Relaxed structures from a DFT study of interstitial H in amorphous In-Zn oxide (In:Zn = 1:1)

They can include metastable forms and reference structures, such as a clean host or a free molecule. Learned potentials proposed many of the starting structures, and made any amorphous part.

A periodic cell (HIn36O90Zn36, charge -1), relaxed in r2SCAN:
163
Lattice="12.8171 0 0 0 12.8171 0 0 0 12.8171" pbc="T T T"
O 12.795 1.173 0.093
Zn 6.87 7.348 0.134
In 1.914 2.224 0.249
O 1.224 6.109 0.154
O 11.21 6.15 0.261
In 8.003 2.311 0.383
O 12.647 9.034 0.383
O 4.023 2.563 0.541
O 4.601 10.647 0.458
O 9.814 3.373 0.657
O 7.367 9.146 0.798
Zn 11.271 10.265 0.864
O 1.069 11.458 0.943
In 6.445 11.645 0.924
In 5.456 4.412 1.039
O 2.701 8.324 1.028
Zn 12.746 7.208 1.061
In 3.139 12.047 1.237
O 6.715 5.992 1.401
Zn 2.477 5.072 1.508
Zn 9.549 12.71 1.539
Zn 1.32 9.601 1.563
O 1.188 3.655 1.697
In 10.026 5.098 1.736
In 4.29 9.122 1.9
O 11.269 11.978 1.915
O 6.487 2.708 2.005
O 2.309 0.981 2.127
In 0.277 0.245 2.153
O 8.133 11.438 2.162
O 5.018 12.619 2.301
In 4.411 1.945 2.514
H 2.821 6.402 2.465
O 10.484 9.45 2.532
O 9.278 6.971 2.565
In 8.346 9.216 2.581
O 4.172 4.254 2.743
O 2.809 10.432 2.747
O 8.88 1.324 2.879
O 0.212 7.801 2.914
Zn 7.522 6.104 3.147
O 5.772 9.555 3.199
O 8.565 4.419 3.333
O 11.446 4.949 3.338
O 12.286 1.662 3.529
Zn 7.59 2.725 3.59
In 0.328 3.689 3.578
In 11.074 7.69 3.624
Zn 1.81 7.066 3.659
In 11.296 10.963 3.801
Zn 8.172 12.579 3.826
Zn 5.19 11.41 3.87
O 0.38 11.827 4.045
Zn 10.418 1.549 4.058
In 4.09 5.403 4.433
O 4.098 1.987 4.487
O 6.146 6.432 4.489
Zn 2.038 10.793 4.513
O 1.794 5.236 4.571
O 8.265 8.901 4.595
O 3.543 7.489 4.725
Zn 5.469 8.271 4.655
O 10.02 12.387 4.668
In 9.894 4.882 4.906
O 6.783 11.974 4.926
Zn 0.174 0.706 5.203
Zn 3.476 0.479 5.346
O 11.204 9.478 5.259
O 3.828 11.427 5.264
O 7.008 2.062 5.428
O 10.514 6.77 5.38
O 10.181 2.87 5.503
O 1.391 9.279 5.542
O 0.331 3.143 5.648
Zn 7.379 10.27 5.661
Zn 5.195 2.68 5.877
O 1.772 0.491 6.134
O 4.866 4.543 6.248
O 5.76 9.371 6.198
O 8.256 4.82 6.31
In 9.489 8.4 6.299
In 1.168 4.853 6.537
In 6.654 6.059 6.549
Zn 6.93 0.245 6.58
In 2.844 8.224 6.621
In 10.189 12.055 6.747
In 8.411 2.834 6.82
In 12.584 9.45 6.843
O 11.803 0.568 6.851
O 8.857 10.45 6.968
Zn 4.731 11.009 6.959
In 11.676 2.708 7.118
O 4.31 1.462 7.231
O 8.761 0.683 7.281
O 7.911 7.556 7.407
O 2.222 6.412 7.486
O 4.996 6.863 7.558
In 2.235 1.59 7.775
O 12.278 4.804 7.807
O 11.057 8.22 7.761
O 3.673 9.63 7.905
O 6.245 11.791 7.883
O 2.294 3.737 8.045
Zn 5.581 8.689 7.981
O 11.589 10.986 8.112
In 3.951 5.122 8.174
O 10.008 3.042 8.341
O 1.068 8.8 8.332
O 7.172 2.499 8.594
Zn 7.823 10.896 8.646
O 0.28 2.013 8.654
Zn 5.281 1.94 8.78
In 11.72 6.618 8.885
O 1.989 12.641 9.006
In 12.602 12.712 9.015
In 9.073 1.4 9.329
Zn 10.759 9.583 9.286
Zn 1.824 7.172 9.388
In 2.178 10.276 9.38
In 8.178 7.406 9.474
O 4.816 3.744 9.617
In 0.696 3.817 9.632
O 6.819 5.827 9.689
O 8.844 9.504 9.658
O 9.922 6.048 9.82
O 6.168 8.63 9.772
Zn 10.098 4.153 9.985
O 8.403 12.359 9.968
O 0.471 5.903 10.102
O 3.493 6.169 10.111
In 6.959 3.877 10.214
O 11.014 0.682 10.254
Zn 5.31 6.889 10.268
O 5.115 0.901 10.403
O 3.812 10.967 10.385
Zn 3.372 0.006 10.456
O 11.499 8.229 10.512
O 0.388 11.088 10.554
O 2.04 8.544 10.846
Zn 6.681 12.644 10.783
O 8.823 2.903 10.851
O 11.783 3.762 11.028
Zn 3.598 4.293 11.097
O 1.942 3.326 11.241
Zn 0.197 9.161 11.305
In 5.065 9.732 11.32
Zn 9.933 12.239 11.283
Zn 10.333 7.053 11.621
O 8.421 7.512 11.657
O 6.768 10.912 11.666
In 8.406 9.621 11.765
Zn 12.693 5.222 11.983
Zn 0.798 12.273 12.011
Zn 5.199 1.801 12.116
O 5.063 7.791 12.119
O 2.61 0.318 12.192
In 11.068 2.145 12.167
O 6.441 3.457 12.176
In 2.941 7.118 12.177
O 10.116 10.631 12.212
O 6.717 0.647 12.679
O 9.534 0.793 12.683
O 3.835 5.255 12.787

A periodic cell (HIn36O90Zn36, charge -1), relaxed in HSE06:
163
Lattice="12.8171 0 0 0 12.8171 0 0 0 12.8171" pbc="T T T"
O 12.791 1.192 0.099
O 1.241 6.119 0.146
Zn 6.878 7.349 0.109
In 1.911 2.229 0.258
O 11.217 6.139 0.258
In 8.002 2.324 0.374
O 12.644 9.039 0.39
O 4.601 10.677 0.436
O 4.016 2.559 0.548
O 9.801 3.387 0.653
O 7.37 9.147 0.807
Zn 11.26 10.268 0.866
O 1.071 11.481 0.927
In 6.44 11.662 0.92
In 5.463 4.415 1.039
O 2.717 8.326 1.018
Zn 12.752 7.204 1.061
In 3.138 12.072 1.226
O 6.708 5.995 1.383
Zn 2.489 5.07 1.501
Zn 1.347 9.626 1.497
Zn 9.554 12.725 1.544
O 1.202 3.653 1.719
In 10.04 5.095 1.743
In 4.292 9.159 1.861
O 11.272 11.982 1.924
O 6.492 2.711 1.998
In 0.275 0.247 2.149
O 2.298 0.982 2.116
O 8.124 11.445 2.147
O 5.014 12.624 2.283
In 4.421 1.954 2.505
H 2.849 6.413 2.488
O 10.474 9.465 2.539
O 9.294 6.962 2.553
In 8.346 9.233 2.577
O 4.193 4.263 2.748
O 2.81 10.452 2.714
O 8.887 1.319 2.898
O 0.166 7.73 2.931
Zn 7.513 6.102 3.128
O 5.732 9.547 3.198
O 8.561 4.428 3.334
O 11.426 4.881 3.342
O 12.293 1.655 3.531
Zn 7.597 2.725 3.586
In 0.323 3.675 3.585
In 11.042 7.708 3.627
Zn 1.78 7.028 3.661
In 11.298 10.966 3.803
Zn 8.19 12.559 3.825
Zn 5.194 11.419 3.859
O 0.372 11.832 4.032
Zn 10.426 1.553 4.07
In 4.071 5.41 4.43
O 4.151 1.947 4.467
O 6.136 6.441 4.492
Zn 2.041 10.808 4.484
O 1.786 5.217 4.585
Zn 5.41 8.269 4.648
O 8.285 8.91 4.58
O 10.033 12.378 4.679
O 3.508 7.478 4.783
In 9.888 4.872 4.9
O 6.796 11.951 4.918
Zn 0.171 0.695 5.207
O 11.194 9.478 5.251
O 3.83 11.432 5.253
Zn 3.481 0.488 5.375
O 7.014 2.065 5.444
O 10.484 6.765 5.357
O 10.177 2.873 5.515
O 1.341 9.329 5.531
O 0.321 3.153 5.653
Zn 7.375 10.246 5.671
Zn 5.192 2.693 5.869
O 1.773 0.524 6.134
O 4.827 4.554 6.224
O 5.771 9.321 6.209
O 8.247 4.8 6.293
In 9.491 8.395 6.296
In 1.173 4.845 6.547
In 6.683 6.065 6.522
Zn 6.944 0.239 6.563
In 2.727 8.256 6.62
In 8.413 2.831 6.827
In 12.553 9.473 6.842
In 10.185 12.062 6.75
O 11.797 0.57 6.858
Zn 4.739 10.967 6.933
O 8.871 10.448 6.965
In 11.676 2.712 7.116
O 4.291 1.501 7.245
O 8.768 0.684 7.291
O 7.965 7.513 7.421
O 2.26 6.404 7.476
O 5.149 6.741 7.735
O 11.07 8.211 7.745
In 2.223 1.596 7.781
O 12.277 4.82 7.787
O 6.249 11.771 7.846
O 3.661 9.595 7.886
Zn 5.52 8.646 7.987
O 2.28 3.738 8.059
O 11.589 10.99 8.104
In 3.949 5.091 8.168
O 10.013 3.042 8.336
O 1.081 8.796 8.286
O 0.272 2.024 8.649
O 7.178 2.513 8.601
Zn 7.829 10.903 8.641
Zn 5.285 1.946 8.792
In 11.703 6.607 8.873
O 1.973 12.658 9.004
In 12.6 12.717 9.005
In 9.085 1.409 9.328
Zn 10.745 9.566 9.271
Zn 1.824 7.141 9.389
In 2.17 10.245 9.389
In 8.169 7.416 9.493
In 0.688 3.805 9.642
O 4.825 3.755 9.624
O 8.84 9.51 9.666
O 9.928 6.05 9.818
O 6.168 8.643 9.767
O 6.889 5.844 9.922
Zn 10.1 4.152 9.99
O 8.399 12.382 9.964
O 0.452 5.886 10.08
O 3.482 6.161 10.123
O 11.02 0.676 10.242
In 6.959 3.869 10.228
Zn 5.306 6.882 10.238
O 5.11 0.894 10.408
O 3.801 10.938 10.37
O 11.508 8.224 10.493
O 0.407 11.085 10.541
Zn 3.373 12.799 10.45
O 8.822 2.901 10.842
O 2.024 8.526 10.832
Zn 6.69 12.658 10.799
O 11.783 3.752 11.036
Zn 3.584 4.306 11.1
O 1.928 3.337 11.255
Zn 0.188 9.158 11.306
In 5.084 9.74 11.306
Zn 9.921 12.262 11.286
Zn 10.344 7.052 11.615
O 8.456 7.557 11.67
O 6.774 10.916 11.674
In 8.411 9.638 11.775
Zn 12.701 5.233 11.978
Zn 0.807 12.291 11.998
Zn 5.202 1.796 12.127
O 5.055 7.819 12.113
O 2.614 0.331 12.185
In 11.069 2.16 12.184
O 6.44 3.439 12.182
In 2.956 7.122 12.173
O 10.108 10.65 12.216
O 6.73 0.65 12.687
O 9.542 0.816 12.69
O 3.849 5.262 12.795

A periodic cell (HIn36O90Zn36, charge -1), relaxed in r2SCAN:
163
Lattice="12.8171 0 0 0 12.8171 0 0 0 12.8171" pbc="T T T"
O 6.693 0.528 0.018
O 12.769 1.221 0.083
Zn 6.914 7.317 0.144
In 1.912 2.256 0.249
O 1.325 6.151 0.183
O 11.263 6.11 0.263
O 12.622 9.007 0.341
O 4.024 2.554 0.54
O 4.505 10.547 0.531
In 7.991 2.166 0.649
H 2.499 8.593 0.62
O 9.776 3.337 0.688
O 7.401 9.126 0.839
Zn 11.268 10.23 0.885
O 1.04 11.456 0.945
In 5.49 4.363 1.029
Zn 12.773 7.185 1.024
In 6.371 11.473 1.017
O 6.902 5.839 1.3
In 3.104 11.977 1.258
Zn 2.631 5.154 1.547
Zn 1.249 9.57 1.535
Zn 9.517 12.588 1.495
O 1.242 3.761 1.681
In 9.92 5.1 1.665
In 4.182 8.771 1.792
O 11.263 11.955 1.899
In 0.242 0.287 2.116
O 2.285 0.97 2.115
O 6.421 2.689 2.115
O 8.126 11.386 2.204
O 4.931 12.563 2.327
In 4.352 1.919 2.523
O 3.343 6.901 2.469
O 9.242 6.981 2.503
In 8.392 9.18 2.614
O 10.556 9.399 2.619
O 4.146 4.242 2.72
O 2.71 10.157 2.703
O 8.802 1.354 2.785
O 0.281 7.865 2.846
Zn 7.482 6.101 3.119
O 5.645 9.514 3.121
O 11.417 5.116 3.28
O 8.557 4.437 3.36
In 11.134 7.483 3.444
O 12.273 1.723 3.493
In 0.321 3.796 3.521
Zn 7.551 2.764 3.675
Zn 1.891 7.396 3.813
In 11.29 11.007 3.799
Zn 5.138 11.308 3.846
Zn 8.124 12.604 3.802
Zn 10.381 1.588 3.975
O 0.399 11.847 3.995
In 4.084 5.61 4.268
Zn 1.994 10.721 4.448
O 4.122 1.919 4.501
O 1.763 5.425 4.489
O 6.163 6.526 4.461
O 8.257 8.953 4.627
O 9.976 12.486 4.587
Zn 5.411 8.379 4.669
In 9.888 4.957 4.917
O 6.72 11.992 4.902
O 3.587 7.595 5.018
Zn 0.187 0.707 5.149
Zn 3.486 0.415 5.341
O 10.531 6.897 5.319
O 3.765 11.343 5.254
O 10.193 2.924 5.437
O 6.988 2.107 5.477
O 1.25 9.212 5.476
O 0.345 3.263 5.573
O 11.049 10.01 5.58
Zn 7.356 10.323 5.676
Zn 5.143 2.764 5.849
O 1.777 0.537 6.113
O 4.835 4.651 6.139
O 8.273 4.841 6.308
In 9.486 8.482 6.314
O 5.802 9.35 6.288
In 1.2 4.947 6.474
In 6.676 6.103 6.497
Zn 6.935 0.28 6.561
In 2.705 8.346 6.733
In 10.219 11.988 6.658
O 11.814 0.56 6.781
In 8.451 2.845 6.818
In 12.554 9.564 6.912
Zn 4.75 11.01 6.949
In 11.719 2.709 7.029
O 8.774 10.491 7.024
O 8.797 0.672 7.246
O 4.332 1.542 7.251
O 2.277 6.435 7.539
O 7.968 7.527 7.452
In 2.265 1.6 7.767
O 12.321 4.858 7.774
O 11.074 8.257 7.756
O 5.228 6.717 7.885
O 6.215 11.857 7.872
O 2.28 3.753 7.994
O 3.713 9.659 7.969
In 3.958 5.046 8.104
Zn 5.571 8.689 8.064
O 11.553 11.048 8.231
O 10.075 3.039 8.278
O 1.117 8.879 8.304
O 0.288 2.028 8.606
O 7.235 2.502 8.622
Zn 7.8 10.971 8.67
Zn 5.35 1.918 8.801
In 11.756 6.653 8.874
O 2.017 12.67 9.024
In 12.614 12.745 9.021
In 9.13 1.376 9.283
Zn 10.704 9.608 9.316
Zn 1.86 7.156 9.411
In 2.215 10.335 9.432
In 8.216 7.375 9.528
In 0.693 3.838 9.591
O 4.874 3.761 9.611
O 8.79 9.506 9.679
O 9.982 6.06 9.815
Zn 10.166 4.165 9.915
O 6.081 8.536 9.91
Zn 5.332 6.717 10.02
O 8.396 12.375 10.005
O 6.985 5.79 10.079
O 0.491 5.921 10.116
O 3.499 6.165 10.163
O 11.034 0.681 10.266
In 7.053 3.79 10.315
O 5.174 0.902 10.442
O 3.85 10.989 10.444
Zn 3.416 0.033 10.493
O 11.524 8.256 10.491
O 0.434 11.101 10.576
O 8.986 2.877 10.805
O 2.075 8.548 10.822
Zn 6.719 12.629 10.915
O 11.826 3.778 11.026
Zn 3.634 4.257 11.08
O 1.928 3.377 11.237
Zn 0.221 9.187 11.277
Zn 9.949 12.238 11.287
In 5.021 9.683 11.404
Zn 10.408 7.049 11.623
O 8.513 7.535 11.711
O 6.731 10.862 11.718
In 8.401 9.624 11.793
Zn 12.812 5.174 12.011
Zn 0.794 12.32 12.02
In 10.988 2.177 12.119
In 3.004 7.099 12.149
O 2.603 0.332 12.208
Zn 5.236 1.722 12.198
O 6.538 3.297 12.253
O 10.105 10.643 12.253
O 4.974 7.919 12.577
O 9.52 0.765 12.699
O 3.922 5.239 12.743

A periodic cell (HIn36O90Zn36, charge -1), relaxed in HSE06:
163
Lattice="12.8171 0 0 0 12.8171 0 0 0 12.8171" pbc="T T T"
O 6.707 0.536 0.015
O 12.771 1.236 0.093
O 1.336 6.157 0.179
Zn 6.919 7.328 0.155
In 1.915 2.257 0.257
O 11.267 6.11 0.26
O 12.618 9.02 0.353
O 4.024 2.552 0.546
O 4.513 10.566 0.532
In 7.992 2.185 0.63
H 2.509 8.596 0.613
O 9.769 3.353 0.676
O 7.432 9.122 0.847
Zn 11.245 10.233 0.887
O 1.052 11.477 0.945
In 5.492 4.365 1.024
Zn 12.784 7.191 1.02
In 6.372 11.494 1.011
O 6.87 5.851 1.308
In 3.11 11.99 1.256
Zn 2.646 5.15 1.546
Zn 1.256 9.596 1.512
Zn 9.529 12.62 1.514
O 1.258 3.753 1.703
In 9.95 5.091 1.679
In 4.169 8.784 1.789
O 11.269 11.955 1.91
In 0.246 0.289 2.118
O 2.286 0.968 2.107
O 6.434 2.693 2.095
O 8.121 11.394 2.186
O 4.935 12.571 2.313
In 4.364 1.925 2.513
O 3.345 6.907 2.47
O 9.261 6.97 2.488
In 8.407 9.198 2.615
O 10.558 9.405 2.633
O 4.171 4.255 2.724
O 2.706 10.169 2.693
O 8.813 1.353 2.796
O 0.253 7.823 2.862
Zn 7.484 6.095 3.112
O 5.613 9.507 3.125
O 11.414 5.088 3.29
O 8.566 4.442 3.359
In 11.117 7.48 3.446
O 12.281 1.72 3.492
In 0.32 3.79 3.528
Zn 7.559 2.763 3.665
Zn 1.881 7.342 3.787
In 11.298 11.007 3.806
Zn 5.145 11.316 3.839
Zn 8.139 12.588 3.8
Zn 10.39 1.588 3.992
O 0.396 11.848 3.99
In 4.09 5.607 4.275
Zn 2.002 10.722 4.446
O 4.172 1.902 4.479
O 1.769 5.4 4.507
O 6.164 6.523 4.474
O 8.279 8.961 4.616
O 9.989 12.477 4.593
Zn 5.38 8.368 4.668
In 9.882 4.948 4.918
O 6.738 11.973 4.899
O 3.561 7.58 5.027
Zn 0.181 0.693 5.152
O 3.769 11.37 5.245
O 10.508 6.889 5.303
Zn 3.482 0.441 5.354
O 10.188 2.928 5.448
O 7.002 2.108 5.481
O 1.242 9.256 5.511
O 0.315 3.286 5.576
O 11.06 10.014 5.584
Zn 7.352 10.3 5.69
Zn 5.149 2.762 5.849
O 1.778 0.594 6.107
O 4.82 4.648 6.132
O 8.264 4.829 6.299
In 9.494 8.481 6.307
O 5.8 9.324 6.293
In 1.195 4.939 6.485
In 6.693 6.109 6.493
Zn 6.955 0.269 6.55
In 2.67 8.336 6.727
In 10.224 11.988 6.659
O 11.809 0.561 6.783
In 8.451 2.844 6.823
In 12.546 9.573 6.928
Zn 4.748 10.986 6.932
In 11.715 2.706 7.031
O 8.792 10.488 7.02
O 8.81 0.669 7.256
O 4.313 1.567 7.265
O 7.999 7.509 7.449
O 2.281 6.43 7.537
O 11.082 8.247 7.745
In 2.255 1.608 7.778
O 12.32 4.868 7.775
O 6.22 11.839 7.846
O 5.252 6.682 7.889
O 3.687 9.644 7.95
O 2.271 3.758 8.005
In 3.957 5.039 8.087
Zn 5.515 8.666 8.07
O 11.559 11.053 8.232
O 10.075 3.033 8.271
O 1.107 8.873 8.309
O 0.28 2.035 8.606
O 7.235 2.507 8.623
Zn 7.813 10.981 8.661
Zn 5.345 1.93 8.812
In 11.744 6.647 8.872
O 1.998 12.684 9.023
In 12.61 12.747 9.023
In 9.134 1.383 9.283
Zn 10.694 9.592 9.305
Zn 1.859 7.137 9.418
In 2.205 10.305 9.442
In 8.212 7.375 9.523
In 0.686 3.831 9.597
O 4.874 3.779 9.604
O 8.78 9.501 9.68
O 9.98 6.059 9.809
Zn 10.172 4.159 9.912
O 6.053 8.532 9.914
Zn 5.344 6.697 10.015
O 8.391 12.393 10.003
O 7.003 5.785 10.087
O 0.475 5.909 10.105
O 3.503 6.169 10.17
O 11.035 0.68 10.263
In 7.053 3.792 10.308
O 5.162 0.896 10.444
O 3.835 10.96 10.441
Zn 3.411 0.008 10.49
O 11.52 8.248 10.485
O 0.45 11.101 10.577
O 8.975 2.88 10.79
O 2.065 8.531 10.829
Zn 6.716 12.63 10.92
O 11.825 3.768 11.029
Zn 3.617 4.269 11.072
O 1.917 3.376 11.243
Zn 0.21 9.183 11.28
Zn 9.93 12.257 11.297
In 5.026 9.686 11.412
Zn 10.395 7.041 11.618
O 8.505 7.549 11.698
O 6.731 10.858 11.726
In 8.401 9.625 11.79
Zn 12.81 5.191 12.003
Zn 0.809 12.329 12.02
In 10.997 2.183 12.129
O 2.614 0.339 12.21
Zn 5.242 1.726 12.199
O 6.536 3.302 12.242
In 3.012 7.096 12.151
O 10.096 10.645 12.241
O 4.96 7.94 12.591
O 9.53 0.788 12.709
O 3.931 5.239 12.74

A periodic cell (HIn36O90Zn36, charge -1), relaxed in r2SCAN:
163
Lattice="12.8171 0 0 0 12.8171 0 0 0 12.8171" pbc="T T T"
O 0.057 1.125 0.19
In 1.952 2.205 0.19
In 8.017 2.289 0.249
O 1.262 6.003 0.246
O 11.243 6.155 0.238
Zn 6.855 7.365 0.171
O 12.727 9.013 0.313
O 4.585 10.486 0.504
O 9.817 3.374 0.622
O 4.033 2.478 0.661
O 7.393 9.164 0.819
Zn 11.337 10.188 0.898
In 6.502 11.434 0.945
In 5.474 4.443 0.973
Zn 12.768 7.194 1.04
O 1.134 11.387 1.028
O 2.758 7.992 1.23
In 3.198 11.924 1.301
Zn 2.508 4.948 1.387
O 6.837 5.924 1.368
Zn 9.614 12.641 1.549
Zn 1.356 9.447 1.624
O 1.228 3.514 1.72
In 10.003 5.124 1.687
O 6.585 2.793 2.014
In 4.294 8.964 2.01
O 11.341 11.906 1.998
In 0.339 0.184 2.236
O 8.233 11.346 2.169
O 5.121 12.493 2.3
In 4.774 1.761 2.465
O 4.077 4.757 2.528
O 9.266 6.997 2.471
In 8.546 9.113 2.541
O 2.442 0.693 2.559
O 10.643 9.318 2.596
O 0.331 7.966 2.81
O 2.835 10.305 2.794
O 8.924 1.218 2.927
Zn 7.649 6.012 3.15
O 11.529 5.162 3.178
O 5.776 9.608 3.189
O 8.74 4.373 3.398
In 0.23 3.664 3.523
O 12.32 1.629 3.597
Zn 7.76 2.692 3.599
In 11.312 7.457 3.739
Zn 8.224 12.443 3.826
In 11.373 10.835 3.871
Zn 5.155 11.366 3.962
Zn 10.45 1.379 4.132
Zn 1.613 7.641 4.191
O 0.438 11.78 4.183
O 4.239 2.189 4.368
In 4.248 5.352 4.443
Zn 2.986 0.713 4.542
O 6.29 6.356 4.521
O 3.487 7.293 4.537
Zn 6.152 8.275 4.547
O 8.12 8.951 4.596
Zn 2.139 10.796 4.551
O 10.064 12.241 4.725
O 2.146 4.435 4.757
O 6.771 11.992 4.918
H 2.406 3.524 5.002
In 10.136 4.716 5.001
O 10.113 6.737 5.236
Zn 0.18 0.56 5.301
O 11.293 9.358 5.328
O 3.729 11.8 5.25
O 7.012 2.027 5.434
O 0.204 6.902 5.418
O 10.067 2.658 5.54
O 12.353 3.915 5.509
O 1.731 9.212 5.541
O 1.756 1.502 5.781
Zn 7.308 10.364 5.784
Zn 5.199 2.539 5.968
O 5.579 9.36 6.091
O 4.981 4.471 6.266
In 9.459 8.405 6.284
O 8.395 4.763 6.439
In 0.912 5.216 6.494
In 3.394 8.171 6.497
Zn 6.947 0.256 6.577
In 6.741 5.915 6.608
In 12.795 8.662 6.63
O 11.852 0.565 6.842
In 10.23 12 6.82
In 8.393 2.764 6.87
Zn 4.597 11.095 6.937
O 8.836 10.399 6.976
In 11.693 2.7 7.135
O 8.764 0.596 7.345
O 2.286 6.577 7.44
O 5.013 6.9 7.406
O 7.794 7.626 7.411
In 2.434 1.689 7.727
O 10.989 8.107 7.775
O 6.251 11.706 7.781
O 2.174 3.887 7.904
Zn 5.93 8.655 7.859
O 3.587 9.728 7.861
O 12.236 4.802 8.03
In 3.875 5.16 8.066
O 10.018 2.958 8.387
O 11.349 11.202 8.4
O 0.811 8.82 8.523
Zn 5.084 1.926 8.602
O 0.362 2.01 8.595
O 7.06 2.378 8.561
Zn 7.856 10.905 8.685
O 2.004 12.63 8.861
In 11.709 6.627 9.054
In 12.618 12.756 9.075
Zn 10.808 9.569 9.225
Zn 1.859 7.236 9.341
In 2.134 10.301 9.295
In 9.07 1.336 9.372
O 4.771 3.742 9.479
O 6.808 5.782 9.54
In 8.208 7.361 9.49
In 0.704 3.847 9.584
O 6.135 8.617 9.726
O 8.846 9.456 9.655
O 9.89 5.996 9.911
Zn 10.107 4.091 10.015
O 3.513 6.169 10.029
O 8.385 12.32 10.049
In 6.873 3.817 10.126
O 0.548 5.944 10.197
Zn 5.319 6.873 10.207
O 5.087 0.925 10.341
Zn 3.332 0.018 10.421
O 11.04 0.741 10.369
O 3.724 10.975 10.423
O 11.442 8.246 10.561
O 0.45 11.126 10.586
O 8.724 2.877 10.833
Zn 6.63 12.636 10.829
Zn 3.589 4.284 10.949
O 2.112 8.536 10.883
O 11.812 3.727 11.055
O 1.982 3.239 11.167
Zn 0.23 9.149 11.229
In 4.987 9.691 11.284
Zn 9.992 12.206 11.314
O 6.71 10.86 11.642
Zn 10.286 7.067 11.678
O 8.379 7.507 11.666
In 8.402 9.621 11.735
Zn 12.702 5.213 11.989
Zn 5.147 1.757 12.101
O 6.367 3.405 12.118
O 5.079 7.737 12.076
Zn 0.87 12.188 12.099
In 11.141 2.105 12.218
In 2.955 7.073 12.17
O 2.677 0.294 12.279
O 10.072 10.64 12.339
O 3.849 5.173 12.644
O 6.668 0.589 12.736
O 9.568 0.777 12.723

A periodic cell (HIn36O90Zn36, charge -1), relaxed in HSE06:
163
Lattice="12.8171 0 0 0 12.8171 0 0 0 12.8171" pbc="T T T"
O 0.05 1.137 0.203
In 1.942 2.204 0.197
In 8.024 2.311 0.219
O 1.278 6.007 0.239
O 11.248 6.143 0.234
Zn 6.868 7.374 0.163
O 12.711 9.014 0.323
O 4.59 10.525 0.495
O 9.812 3.386 0.611
O 4.021 2.476 0.666
O 7.414 9.162 0.826
Zn 11.319 10.194 0.904
In 6.503 11.457 0.945
In 5.482 4.454 0.97
Zn 12.775 7.188 1.033
O 1.128 11.393 1.027
O 2.764 8.011 1.222
In 3.184 11.939 1.303
Zn 2.521 4.937 1.381
O 6.839 5.927 1.351
Zn 1.351 9.447 1.613
Zn 9.619 12.665 1.561
O 1.238 3.511 1.736
In 10.024 5.116 1.691
O 6.592 2.796 2
In 4.286 9.007 1.975
O 11.338 11.906 2.015
In 0.331 0.173 2.243
O 8.225 11.355 2.155
O 5.114 12.507 2.288
In 4.796 1.767 2.446
O 4.099 4.768 2.528
O 9.293 6.992 2.472
In 8.547 9.118 2.544
O 2.416 0.679 2.554
O 10.628 9.333 2.607
O 0.306 7.931 2.819
O 2.826 10.314 2.776
O 8.942 1.21 2.957
Zn 7.653 6.009 3.128
O 11.521 5.126 3.193
O 5.755 9.603 3.175
O 8.743 4.377 3.389
In 0.227 3.647 3.53
O 12.323 1.621 3.597
Zn 7.777 2.689 3.583
In 11.287 7.464 3.731
Zn 8.248 12.42 3.829
In 11.375 10.83 3.884
Zn 5.17 11.375 3.952
Zn 10.46 1.375 4.167
Zn 1.592 7.626 4.208
O 0.43 11.765 4.188
O 4.25 2.169 4.336
In 4.239 5.37 4.435
Zn 2.996 0.707 4.528
O 6.287 6.367 4.502
Zn 6.142 8.289 4.539
Zn 2.141 10.779 4.547
O 3.47 7.283 4.57
O 8.12 8.948 4.59
O 2.147 4.436 4.749
O 10.079 12.225 4.744
O 6.789 11.977 4.913
H 2.419 3.532 4.984
In 10.123 4.72 4.991
O 10.119 6.732 5.235
O 3.734 11.785 5.234
Zn 0.188 0.551 5.305
O 11.301 9.328 5.311
O 7.017 2.028 5.444
O 0.211 6.88 5.449
O 10.062 2.684 5.548
O 12.379 3.886 5.519
O 1.724 9.2 5.543
O 1.773 1.467 5.787
Zn 7.307 10.355 5.808
Zn 5.206 2.572 5.921
O 5.586 9.346 6.098
O 4.965 4.488 6.244
In 9.461 8.397 6.281
O 8.364 4.761 6.419
In 0.917 5.195 6.501
In 3.369 8.154 6.514
Zn 6.964 0.25 6.566
In 6.733 5.93 6.568
In 12.793 8.641 6.622
O 11.838 0.581 6.831
In 10.231 12.013 6.834
In 8.388 2.775 6.874
Zn 4.599 11.072 6.922
O 8.861 10.391 6.972
In 11.687 2.704 7.14
O 8.771 0.606 7.352
O 2.293 6.557 7.448
O 5.019 6.876 7.41
O 7.803 7.608 7.418
In 2.431 1.678 7.722
O 10.994 8.097 7.765
O 6.271 11.679 7.751
O 2.172 3.882 7.917
Zn 5.922 8.625 7.862
O 3.578 9.715 7.854
O 12.235 4.795 8.028
In 3.872 5.152 8.069
O 10.012 2.964 8.383
O 11.341 11.222 8.408
O 0.821 8.822 8.499
Zn 5.074 1.933 8.638
O 0.357 2.006 8.591
O 7.059 2.398 8.562
Zn 7.877 10.912 8.683
O 1.985 12.623 8.863
In 11.695 6.616 9.043
In 12.617 12.757 9.082
Zn 10.806 9.562 9.208
Zn 1.847 7.224 9.348
In 2.128 10.287 9.292
In 9.072 1.353 9.369
O 4.769 3.76 9.49
In 8.202 7.365 9.5
In 0.695 3.835 9.58
O 6.82 5.796 9.626
O 6.128 8.623 9.731
O 8.843 9.455 9.661
O 9.887 6 9.902
Zn 10.109 4.091 10.022
O 3.511 6.173 10.032
O 8.382 12.345 10.044
In 6.863 3.824 10.128
O 0.526 5.929 10.178
Zn 5.313 6.881 10.228
O 11.039 0.752 10.369
O 5.079 0.913 10.362
O 3.709 10.949 10.424
Zn 3.326 12.813 10.423
O 11.451 8.237 10.544
O 0.454 11.126 10.586
O 8.708 2.883 10.824
Zn 6.641 12.646 10.847
O 2.094 8.518 10.884
Zn 3.564 4.304 10.953
O 11.809 3.717 11.057
O 1.954 3.266 11.193
Zn 0.224 9.15 11.237
In 5.005 9.707 11.28
Zn 9.976 12.228 11.318
Zn 10.298 7.064 11.669
O 8.397 7.528 11.665
In 8.41 9.627 11.741
O 6.722 10.862 11.656
Zn 12.716 5.214 11.98
Zn 5.154 1.76 12.114
O 6.366 3.408 12.118
O 5.072 7.772 12.089
Zn 0.871 12.191 12.103
In 11.148 2.107 12.221
In 2.959 7.085 12.177
O 2.669 0.302 12.283
O 10.071 10.648 12.327
O 3.867 5.192 12.647
O 6.684 0.601 12.744
O 9.574 0.799 12.73
